Relaxed structures from a DFT study of an O vacancy near the interface of amorphous Al2O3 on amorphous In3GaZn2O8

They can include metastable forms and reference structures, such as a clean host or a free molecule. Learned potentials proposed many of the starting structures, and made any amorphous part.

A reaction's end (Al52Ga10H2In30O157Zn20, charge +2), relaxed in r2SCAN:
271
Lattice="11 0 0 0 11 0 0 0 26.1985" pbc="T T T"
O 0.261 10.044 0.229
O 5.326 7.163 0.311
O 7.508 9.457 0.3
In 8.212 3.516 0.429
In 2.485 3.738 0.694
Zn 6.9 0.244 0.84
Zn 3.518 0.36 0.78
O 9.105 5.24 0.937
Ga 5.639 5.293 0.997
In 3.379 7.487 1.095
O 1.291 7.705 1.068
In 9.383 9.109 1.134
O 5.989 3.281 1.178
O 3.787 5.238 1.397
In 0.022 6.022 1.414
O 9.137 2.224 1.709
Zn 0.011 2.339 1.673
O 3.228 9.681 1.736
O 3.255 2.041 1.922
Zn 1.299 9.763 1.978
O 0.957 3.951 2.263
O 5.823 0.136 2.439
O 9.444 7.463 2.403
O 0.836 0.754 2.62
O 6.467 5.801 2.632
O 8.832 10.528 2.592
Zn 8.4 5.731 2.709
In 5.305 2.138 2.807
O 3.91 7.287 3.129
Zn 4.117 5.231 3.42
Ga 2.316 1.533 3.503
Zn 8.853 2.74 3.542
Ga 10.267 0.04 3.634
O 0.573 6.504 3.575
O 0.224 9.405 3.631
In 4.255 9.471 3.576
O 7.138 1.989 3.937
O 9.404 4.537 3.982
Ga 10.194 7.707 4.125
O 4.722 3.574 4.179
O 6.138 8.946 4.183
In 7.242 10.725 4.163
O 3.568 0.396 4.276
In 0.634 4.435 4.312
Zn 2.3 7.128 4.299
O 10.038 1.55 4.611
In 6.416 6.926 4.584
O 2.643 5.297 4.813
O 1.764 2.594 4.896
O 8.534 7.163 5.008
O 2.938 8.725 5.213
Zn 1.171 9.481 5.392
O 8.916 10.207 5.512
In 6.306 2.908 5.631
O 6.848 5.026 5.643
O 10.854 8.082 5.895
O 6.369 0.504 6
Zn 4.324 0.514 6.059
In 8.951 5.014 6.06
In 3.126 3.923 6.213
O 5.128 6.931 6.249
O 0.095 4.862 6.285
In 9.153 1.083 6.487
Zn 1.175 1.607 6.543
O 4.508 2.396 6.594
O 8.121 2.988 6.748
In 8.904 8.439 6.848
O 1.166 10.67 6.859
Zn 0.387 6.569 7.09
In 3.88 8.263 7.128
Zn 5.864 5.497 7.305
O 10.609 2.023 7.526
O 4.307 10.303 7.605
O 2.119 2.858 7.746
O 9.365 6.441 7.654
O 1.785 7.772 7.872
O 7.173 8.75 7.959
In 6.436 10.768 8.02
O 4.171 4.73 8.059
Ga 0.935 9.487 8.225
O 8.366 0.564 8.389
In 3.998 2.548 8.695
O 10.176 9.166 8.786
O 5.954 1.724 8.913
In 7.784 2.795 8.859
O 6.829 4.846 8.897
In 0.374 3.039 9.119
O 4.387 8.024 9.227
Zn 8.642 5.613 9.254
O 9.438 3.869 9.734
Zn 2.27 7.521 9.826
O 1.818 9.655 9.845
In 6.565 8.145 9.886
In 3.958 10.104 9.867
O 3.268 1.07 9.974
In 4.801 5.228 10.034
In 9.274 0.091 10.187
O 6.083 10.189 10.207
Ga 10.153 8.066 10.339
O 10.861 1.358 10.399
O 1.823 3.769 10.403
O 8.501 7.211 10.415
O 0.519 6.913 10.62
Zn 1.511 0.457 10.65
O 4.624 3.268 10.71
Zn 5.952 1.671 10.916
O 7.956 1.691 10.89
O 3.197 6.333 11.06
O 6.018 6.483 11.153
O 9.871 9.524 11.527
Ga 2.997 2.796 11.571
In 9.235 2.966 11.879
In 1.413 5.337 11.852
O 3.75 9.515 12.004
Zn 7.875 6.416 12.158
O 2.129 1.315 12.306
In 4.499 7.461 12.309
O 10.837 4.017 12.471
O 5.32 1.206 12.665
O 7.995 4.57 12.689
O 6.274 8.538 12.687
Zn 5.568 10.322 12.691
O 2.909 4.131 12.843
O 10.038 1.413 13.316
Ga 9.962 8.963 13.302
O 8.741 7.566 13.518
Ga 0.859 1.445 13.579
In 2.508 9.476 13.668
O 0.664 8.402 13.773
O 0.92 5.684 14.021
O 3.435 7.557 14.04
Ga 5.895 1.969 14.201
Al 0.015 4.219 14.192
O 5.616 3.826 14.256
Al 7.381 4.183 14.277
Zn 3.804 4.464 14.408
O 7.7 2.414 14.472
In 7.172 8.541 14.572
O 6.355 10.483 14.637
O 1.373 10.976 14.581
O 1.03 2.884 14.717
O 9.446 9.926 14.828
Al 0.786 7.094 14.973
In 9.166 1.077 15.213
O 9.654 4.402 15.323
O 7.334 5.62 15.408
O 3.095 9.393 15.803
O 4.096 5.776 15.936
O 10.24 7.244 15.89
Al 3.665 7.63 15.875
O 5.274 1.563 15.958
Al 9.019 5.947 16.015
O 5.665 7.69 15.951
O 1.953 6.872 16.249
Al 6.151 0.043 16.268
O 3.079 3.534 16.302
Al 9.798 8.952 16.308
Al 1.836 10.553 16.264
Al 5.809 5.882 16.438
Al 1.315 2.623 16.45
O 8.108 8.478 16.616
O 10.493 2.004 16.687
O 7.836 0.352 16.776
Al 2.451 5.206 16.76
O 2.174 1.157 16.893
O 0.336 9.707 16.944
Al 4.608 2.885 16.969
O 0.774 4.259 17.113
Al 9.847 3.601 17.233
O 5.775 4.21 17.266
O 5.499 9.857 17.401
Al 6.573 8.324 17.485
O 8.931 5.183 17.624
O 8.086 2.857 17.685
O 3.881 7.737 17.912
O 6.649 6.481 18.005
Al 7.335 4.403 18.096
Al 7.881 1.236 18.287
Al 4.055 9.416 18.307
O 2.551 10.298 18.307
O 4.282 2.069 18.496
O 2.625 5.287 18.524
Al 2.684 1.181 18.703
Al 0.913 9.518 18.655
O 1.471 2.476 18.94
O 10.219 3.462 19.104
Al 1.15 4.329 19.074
Al 2.843 6.926 19.093
O 6.487 0.603 19.2
O 10.15 8.945 19.153
O 1.421 7.954 19.285
O 6.951 8.675 19.255
O 9.224 0.901 19.388
O 0.076 5.708 19.444
Al 10.855 1.857 19.514
O 0.501 0.043 19.661
Al 7.26 6.939 19.666
O 7.57 4.565 19.852
Al 9.451 4.978 19.885
Al 10.671 7.358 19.892
Al 5.079 1.524 20.026
O 8.933 6.746 20.026
Al 9.818 10.383 20.02
O 4.487 9.441 20.073
Al 6.201 9.975 20.272
O 3.386 0.824 20.427
O 3.558 6.702 20.705
O 6.067 6.352 20.85
H 7.943 10.817 20.784
O 5.847 2.87 21.011
O 1.808 4.314 20.954
H 8.047 10.114 21.056
Al 6.329 4.605 21.205
O 0.314 1.889 21.291
O 5.702 0.377 21.424
Al 3.608 10.294 21.483
Al 0.726 0.188 21.597
O 9.842 4.61 21.605
O 0.042 7.421 21.631
O 1.848 9.83 21.563
Al 4.961 7.517 21.653
Al 2.91 5.455 21.761
O 6.33 8.844 21.827
O 10.121 10.378 21.758
Al 1.268 3.09 22.091
Al 6.513 1.739 22.285
O 4.265 4.555 22.444
Al 1.536 8.18 22.389
Al 0.057 5.753 22.513
O 3.626 8.549 22.471
O 8.135 2.339 22.696
O 7.166 4.842 22.806
O 1.839 6.391 22.828
O 2.617 2.33 23.007
Al 8.831 4.149 22.999
Al 7.094 9.377 23.297
O 3.889 10.921 23.287
O 0.842 0.391 23.446
O 0.601 4.071 23.36
O 5.114 6.845 23.459
Al 10.198 9.953 23.476
O 7.058 0.154 23.596
Al 4.007 3.258 23.552
O 8.761 8.857 23.594
O 5.438 2.153 23.71
O 9.713 5.853 23.737
Al 2.499 0.78 23.864
O 0.565 8.805 23.856
Al 6.38 5.783 24.096
Al 4.122 8.182 24.124
Al 5.348 0.22 24.267
Al 8.467 1.527 24.273
Al 9.145 7.301 24.48
O 5.636 9.236 24.547
O 9.706 0.301 24.624
O 9.299 3.349 24.621
O 7.419 7.063 24.848
Al 0.03 3.809 24.993
O 3.885 3.294 25.325
O 2.813 8.21 25.265
Al 0.416 0.572 25.392
O 6.255 4.617 25.422
O 2.242 0.523 25.54
O 7.36 1.85 25.647
Al 0.933 8.429 25.606
Al 5.603 2.666 25.668
O 10.172 7.744 25.818
O 5.122 0.801 25.916
O 0.405 2.294 25.885
Al 6.504 8.226 25.851
O 0.942 4.946 25.979

A reaction's end (Al52Ga10H2In30O157Zn20, charge +2), relaxed in HSE06:
271
Lattice="11 0 0 0 11 0 0 0 26.1985" pbc="T T T"
O 0.327 10.064 0.204
O 7.553 9.482 0.278
In 8.256 3.544 0.423
O 5.441 7.223 0.449
In 2.564 3.77 0.662
Zn 6.951 0.254 0.846
Zn 3.59 0.377 0.791
O 9.206 5.226 0.968
Ga 5.712 5.326 1.036
O 1.361 7.705 1.05
In 3.452 7.516 1.069
In 9.405 9.113 1.115
O 6.03 3.273 1.186
O 3.855 5.252 1.387
In 0.094 6.036 1.399
Zn 0.058 2.416 1.624
O 9.186 2.267 1.716
O 3.271 9.695 1.739
O 3.3 2.071 1.919
Zn 1.343 9.77 1.957
O 1.032 3.995 2.251
O 5.858 0.159 2.438
O 9.479 7.493 2.394
O 0.869 0.804 2.577
O 8.856 10.529 2.578
Zn 8.468 5.745 2.714
O 6.53 5.778 2.68
In 5.359 2.151 2.794
O 3.91 7.284 3.118
Zn 4.107 5.202 3.415
Ga 10.323 0.096 3.524
Ga 2.352 1.558 3.486
Zn 8.875 2.715 3.558
O 0.579 6.516 3.569
O 0.248 9.446 3.612
In 4.253 9.453 3.586
O 7.16 1.973 3.965
O 9.433 4.514 3.994
Ga 10.205 7.731 4.113
O 4.741 3.548 4.17
O 6.135 8.948 4.177
In 7.25 10.716 4.176
O 3.532 0.363 4.28
In 0.646 4.451 4.296
Zn 2.315 7.112 4.278
O 10.035 1.489 4.63
In 6.435 6.926 4.577
O 2.655 5.28 4.825
O 1.76 2.597 4.881
O 8.539 7.153 4.986
O 2.932 8.706 5.214
Zn 1.175 9.494 5.378
In 6.298 2.9 5.628
O 8.818 10.181 5.595
O 6.857 5.01 5.655
O 10.833 8.103 5.88
Zn 4.323 0.512 6.047
O 6.345 0.506 6.01
In 8.951 4.988 6.045
In 3.092 3.905 6.23
O 5.156 6.939 6.238
O 0.09 4.867 6.263
In 9.131 1.052 6.499
Zn 1.141 1.606 6.525
O 4.495 2.401 6.596
O 8.098 2.958 6.759
In 8.871 8.415 6.839
O 1.144 10.664 6.859
Zn 0.356 6.575 7.061
In 3.867 8.232 7.102
Zn 5.848 5.476 7.293
O 10.578 2.027 7.508
O 9.328 6.42 7.633
O 4.317 10.267 7.589
O 2.099 2.84 7.754
O 1.763 7.759 7.853
O 7.164 8.76 7.98
In 6.427 10.764 8.016
O 4.149 4.715 8.053
Ga 0.892 9.463 8.198
O 8.341 0.562 8.425
In 3.982 2.518 8.684
O 10.146 9.124 8.766
O 5.936 1.707 8.947
In 7.756 2.781 8.855
O 6.789 4.832 8.911
In 0.331 3.004 9.116
Zn 8.612 5.588 9.239
O 4.365 7.978 9.181
O 9.401 3.84 9.736
Zn 2.194 7.515 9.816
In 6.511 8.089 9.838
O 1.782 9.632 9.81
In 3.906 10.059 9.789
O 3.258 1.024 9.931
In 4.739 5.24 10.013
In 9.242 0.105 10.216
O 6.01 10.105 10.25
Ga 10.082 8.055 10.322
O 10.858 1.314 10.371
O 1.733 3.783 10.405
O 8.443 7.177 10.418
Zn 1.519 0.439 10.638
O 0.453 6.917 10.638
O 4.544 3.282 10.694
O 7.935 1.698 10.917
Zn 5.917 1.779 10.955
O 3.137 6.329 11.036
O 5.943 6.489 11.159
O 9.8 9.508 11.518
Ga 2.918 2.845 11.562
In 1.342 5.352 11.85
In 9.188 2.974 11.91
O 3.647 9.471 11.957
Zn 7.803 6.396 12.176
O 2.105 1.341 12.287
In 4.414 7.446 12.307
Zn 5.531 10.289 12.385
O 10.781 4.021 12.493
O 5.348 1.139 12.661
O 7.903 4.534 12.711
O 6.152 8.538 12.749
O 2.859 4.171 12.827
O 10.038 1.421 13.336
Ga 9.918 8.939 13.292
O 8.649 7.593 13.515
Ga 0.854 1.444 13.581
In 2.481 9.462 13.675
O 0.618 8.408 13.793
O 0.865 5.692 14.005
O 3.365 7.55 14.038
Al 0.007 4.206 14.208
Ga 5.941 1.72 14.278
O 5.548 3.622 14.3
Al 7.263 4.084 14.27
Zn 3.767 4.298 14.42
O 7.7 2.357 14.502
In 7.117 8.64 14.548
O 1.381 10.979 14.582
O 1.045 2.882 14.72
O 6.424 10.608 14.731
O 9.418 9.922 14.813
Al 0.75 7.085 14.976
In 9.176 1.06 15.234
O 9.68 4.39 15.366
O 7.289 5.521 15.403
O 3.05 9.37 15.81
O 4.051 5.739 15.911
O 10.189 7.232 15.878
Al 3.615 7.604 15.862
O 5.628 7.644 15.885
Al 8.976 5.914 15.988
O 5.301 1.497 16.079
O 3.071 3.487 16.309
O 1.912 6.834 16.253
Al 9.759 8.948 16.282
Al 1.803 10.53 16.271
Al 6.232 0.027 16.414
Al 5.758 5.821 16.394
Al 1.295 2.592 16.462
O 8.066 8.461 16.589
O 10.486 2.007 16.673
Al 2.436 5.168 16.745
O 7.932 0.312 16.868
O 2.139 1.122 16.93
Al 4.594 2.841 16.995
O 0.278 9.721 16.961
O 0.774 4.234 17.117
Al 9.857 3.607 17.227
O 5.748 4.176 17.262
Al 6.519 8.223 17.394
O 5.527 9.767 17.439
O 8.887 5.181 17.621
O 8.1 2.848 17.707
O 3.822 7.742 17.889
O 6.551 6.473 17.962
Al 7.309 4.351 18.07
Al 7.938 1.245 18.348
Al 4.053 9.399 18.336
O 2.545 10.278 18.368
O 4.249 2.076 18.539
O 2.597 5.287 18.504
Al 2.671 1.159 18.737
Al 0.801 9.599 18.695
O 1.474 2.473 18.971
Al 2.698 6.953 19.001
O 6.477 0.608 19.146
O 10.239 3.485 19.109
Al 1.137 4.328 19.075
H 8.1 8.7 19.138
O 1.294 7.997 19.221
O 7.126 8.586 19.195
O 10.018 9.028 19.235
O 0.081 5.736 19.445
O 9.255 1.004 19.462
Al 10.868 1.867 19.581
Al 7.224 6.623 19.644
O 0.474 0.055 19.733
O 7.454 4.708 19.821
Al 9.471 4.992 19.864
Al 10.623 7.397 19.88
Al 5.103 1.51 20.029
O 8.913 6.746 19.962
O 4.665 9.333 20.085
Al 9.618 10.443 20.203
Al 6.445 10.063 20.343
O 3.438 0.755 20.431
O 3.459 6.819 20.6
H 8.063 10.237 20.73
O 5.946 6.396 20.834
O 5.896 2.855 20.999
O 1.83 4.363 20.951
O 0.385 1.909 21.334
Al 6.101 4.641 21.328
Al 4.913 7.788 21.273
O 5.739 0.383 21.42
Al 3.684 10.303 21.542
Al 0.772 0.185 21.628
O 9.811 4.641 21.588
O 10.998 7.427 21.62
O 1.908 9.808 21.595
Al 2.94 5.546 21.693
O 6.411 8.832 21.786
O 10.177 10.43 21.864
Al 1.331 3.128 22.096
Al 6.585 1.732 22.278
O 4.347 4.577 22.269
Al 1.457 8.199 22.378
O 3.798 8.589 22.444
Al 0.056 5.756 22.485
O 8.181 2.377 22.7
O 7.136 4.875 22.823
O 1.86 6.446 22.78
O 2.702 2.42 23.008
Al 8.811 4.177 22.986
Al 7.152 9.406 23.234
O 0.625 4.118 23.333
O 3.943 10.979 23.296
O 0.953 0.441 23.473
Al 4.114 3.33 23.507
Al 10.198 9.967 23.538
O 7.104 0.184 23.564
O 8.785 8.869 23.631
O 5.513 2.207 23.69
O 9.737 5.873 23.726
O 5.039 6.691 23.779
Al 2.588 0.876 23.89
O 0.57 8.821 23.861
Al 4.178 8.14 24.097
Al 6.439 5.799 24.188
Al 5.414 0.215 24.267
Al 8.535 1.578 24.274
Al 9.194 7.316 24.494
O 5.7 9.247 24.507
O 9.767 0.346 24.633
O 9.332 3.391 24.61
O 7.491 7.068 24.895
Al 0.064 3.847 24.97
O 2.862 8.262 25.245
O 3.986 3.384 25.28
Al 0.495 0.606 25.369
O 6.418 4.621 25.507
O 2.317 0.62 25.564
O 7.422 1.866 25.644
Al 0.994 8.454 25.603
Al 5.674 2.685 25.662
O 10.23 7.762 25.825
Al 6.545 8.251 25.827
O 5.178 0.829 25.897
O 0.433 2.329 25.851
O 1.008 4.95 25.962

A reaction's end (Al52Ga10H2In30O157Zn20, charge +2), relaxed in HSE06:
271
Lattice="11 0 0 0 11 0 0 0 26.1985" pbc="T T T"
O 0.274 10.046 0.223
O 5.327 7.188 0.299
O 7.512 9.452 0.292
In 8.251 3.5 0.444
In 2.527 3.749 0.685
Zn 6.877 0.227 0.812
Zn 3.547 0.368 0.776
O 9.141 5.218 0.955
Ga 5.663 5.321 0.988
O 1.297 7.683 1.038
In 3.385 7.5 1.081
In 9.377 9.099 1.127
O 6.037 3.299 1.16
O 3.817 5.241 1.385
In 0.048 6.005 1.413
Zn 0.052 2.357 1.646
O 9.179 2.23 1.725
O 3.24 9.682 1.735
O 3.282 2.051 1.92
Zn 1.312 9.771 1.964
O 0.995 3.963 2.26
O 5.836 0.162 2.429
O 9.474 7.463 2.386
O 0.861 0.771 2.609
O 6.484 5.828 2.622
O 8.845 10.503 2.599
Zn 8.42 5.736 2.713
In 5.357 2.155 2.774
O 3.89 7.285 3.108
Zn 4.118 5.21 3.412
Ga 2.346 1.541 3.503
Ga 10.298 0.058 3.577
Zn 8.876 2.711 3.563
O 0.578 6.497 3.568
O 0.239 9.418 3.625
In 4.232 9.451 3.586
O 7.153 1.974 3.949
O 9.415 4.52 3.986
O 4.757 3.553 4.143
Ga 10.205 7.711 4.11
O 6.123 8.952 4.157
In 7.241 10.72 4.174
O 3.536 0.357 4.29
In 0.644 4.437 4.304
Zn 2.308 7.102 4.298
O 10.04 1.498 4.629
In 6.431 6.94 4.585
O 2.661 5.27 4.821
O 1.765 2.593 4.891
O 8.534 7.163 4.979
O 2.929 8.7 5.219
Zn 1.17 9.479 5.401
In 6.299 2.908 5.616
O 6.853 5.023 5.638
O 8.85 10.195 5.57
O 10.835 8.085 5.88
O 6.358 0.507 6.007
In 8.951 4.991 6.047
Zn 4.334 0.519 6.056
In 3.087 3.917 6.25
O 5.146 6.948 6.24
O 0.095 4.873 6.26
In 9.142 1.065 6.503
Zn 1.151 1.605 6.541
O 4.5 2.415 6.586
O 8.098 2.971 6.747
In 8.89 8.424 6.836
O 1.137 10.665 6.87
Zn 0.362 6.577 7.079
In 3.877 8.255 7.12
Zn 5.853 5.487 7.29
O 10.582 2.07 7.496
O 9.336 6.421 7.628
O 4.324 10.283 7.594
O 2.113 2.835 7.767
O 1.774 7.768 7.861
O 7.176 8.751 7.953
In 6.441 10.762 8.019
O 4.157 4.723 8.057
Ga 0.921 9.477 8.229
O 8.359 0.569 8.419
In 4 2.524 8.689
O 10.171 9.137 8.781
O 5.953 1.72 8.928
In 7.768 2.793 8.853
O 6.807 4.837 8.895
In 0.344 3.012 9.127
Zn 8.621 5.604 9.244
O 4.38 8.005 9.2
O 9.412 3.852 9.739
Zn 2.229 7.522 9.823
In 6.541 8.119 9.841
O 1.824 9.637 9.836
In 3.96 10.074 9.848
O 3.292 1.03 9.944
In 4.763 5.235 10.02
In 9.252 0.113 10.222
O 6.071 10.143 10.201
O 10.883 1.306 10.348
Ga 10.113 8.073 10.342
O 1.755 3.798 10.406
O 8.471 7.202 10.411
Zn 1.546 0.451 10.643
O 0.482 6.929 10.642
O 4.567 3.279 10.695
Zn 5.925 1.69 10.926
O 7.951 1.707 10.912
O 3.166 6.338 11.048
O 5.973 6.498 11.129
O 9.825 9.526 11.534
Ga 2.941 2.864 11.569
In 9.189 3.001 11.907
In 1.36 5.363 11.855
O 3.722 9.507 12.014
Zn 7.824 6.449 12.171
O 2.112 1.368 12.286
In 4.458 7.457 12.302
O 10.806 4.015 12.488
O 5.351 1.183 12.674
O 7.956 4.59 12.706
O 6.222 8.497 12.744
Zn 5.553 10.296 12.689
O 2.875 4.186 12.84
O 10.041 1.432 13.333
Ga 9.938 8.972 13.315
O 8.707 7.595 13.531
Ga 0.862 1.459 13.582
In 2.496 9.451 13.687
O 0.639 8.416 13.797
O 0.864 5.706 14.007
O 3.418 7.549 14.045
Ga 5.902 1.932 14.22
Al 0.003 4.22 14.205
O 5.591 3.79 14.265
Al 7.342 4.173 14.281
Zn 3.78 4.425 14.421
O 7.697 2.416 14.477
In 7.144 8.543 14.595
O 1.408 10.991 14.571
O 1.033 2.895 14.727
O 6.366 10.489 14.657
O 9.447 9.944 14.842
Al 0.759 7.096 14.985
In 9.165 1.087 15.219
O 9.66 4.401 15.351
O 7.325 5.595 15.418
O 3.072 9.377 15.816
O 4.077 5.763 15.942
O 10.212 7.247 15.902
Al 3.643 7.613 15.878
O 5.276 1.542 15.973
Al 9.008 5.935 16.024
O 5.65 7.663 15.95
O 1.934 6.848 16.246
Al 6.169 0.033 16.293
O 3.076 3.523 16.311
Al 9.779 8.96 16.314
Al 1.827 10.555 16.264
Al 5.79 5.855 16.43
Al 1.301 2.622 16.463
O 8.084 8.489 16.625
O 10.481 2.014 16.687
O 7.849 0.368 16.787
Al 2.447 5.195 16.774
O 2.156 1.156 16.908
O 0.327 9.713 16.944
Al 4.602 2.862 16.975
O 0.776 4.254 17.128
Al 9.841 3.602 17.249
O 5.766 4.186 17.257
O 5.495 9.833 17.396
Al 6.544 8.286 17.483
O 8.926 5.18 17.637
O 8.081 2.859 17.731
O 3.868 7.734 17.91
O 6.634 6.44 17.983
Al 7.319 4.407 18.092
Al 7.89 1.23 18.311
Al 4.044 9.413 18.3
O 2.547 10.305 18.316
O 4.284 2.052 18.504
O 2.617 5.291 18.535
Al 2.68 1.181 18.719
Al 0.904 9.536 18.66
O 1.469 2.48 18.955
O 10.223 3.475 19.116
Al 1.14 4.332 19.079
Al 2.828 6.933 19.09
O 6.486 0.559 19.178
O 10.168 8.973 19.162
O 1.415 7.967 19.279
O 6.877 8.596 19.255
O 9.224 0.914 19.416
O 0.075 5.721 19.446
Al 10.852 1.867 19.536
O 0.503 0.06 19.681
Al 7.234 6.838 19.657
O 7.533 4.65 19.848
Al 9.448 5.004 19.875
Al 10.674 7.375 19.885
Al 5.1 1.503 20.025
O 8.928 6.777 20.001
O 4.469 9.449 20.072
Al 9.816 10.405 20.05
H 8.19 9.327 20.274
Al 6.185 9.967 20.262
O 3.407 0.822 20.441
O 3.545 6.723 20.701
O 6.035 6.349 20.87
H 8.292 9.767 20.906
O 5.884 2.857 20.992
O 1.81 4.329 20.957
Al 6.277 4.607 21.236
O 0.327 1.907 21.304
O 5.771 0.373 21.412
Al 3.585 10.286 21.48
Al 0.724 0.209 21.62
O 9.827 4.637 21.596
O 0.037 7.432 21.626
Al 4.948 7.535 21.649
O 1.83 9.838 21.569
Al 2.915 5.47 21.752
O 6.307 8.854 21.821
O 10.107 10.439 21.789
Al 1.28 3.107 22.094
Al 6.569 1.734 22.263
O 4.3 4.559 22.396
Al 1.525 8.188 22.388
Al 0.052 5.763 22.498
O 3.612 8.564 22.47
O 8.166 2.364 22.701
O 7.161 4.85 22.812
O 1.836 6.399 22.816
O 2.636 2.366 23.01
Al 8.835 4.174 23.002
O 0.593 4.087 23.349
Al 7.087 9.401 23.273
O 3.905 10.947 23.262
O 0.875 0.421 23.454
Al 4.045 3.271 23.53
O 5.1 6.857 23.459
Al 10.179 9.956 23.482
O 7.078 0.172 23.586
O 8.745 8.864 23.576
O 5.469 2.166 23.682
O 9.71 5.87 23.723
O 0.555 8.821 23.85
Al 2.528 0.812 23.864
Al 6.375 5.802 24.091
Al 4.122 8.204 24.119
Al 5.366 0.259 24.235
Al 8.498 1.553 24.269
Al 9.141 7.315 24.464
O 5.642 9.255 24.528
O 9.723 0.31 24.617
O 9.315 3.368 24.626
O 7.419 7.074 24.836
Al 0.05 3.803 24.985
O 3.915 3.304 25.303
O 2.814 8.226 25.257
Al 0.443 0.566 25.37
O 6.249 4.644 25.416
O 2.27 0.531 25.535
O 7.384 1.872 25.633
Al 5.639 2.695 25.649
Al 0.929 8.438 25.599
O 10.162 7.771 25.798
Al 6.503 8.24 25.825
O 5.145 0.821 25.89
O 0.415 2.284 25.864
O 0.967 4.92 25.981
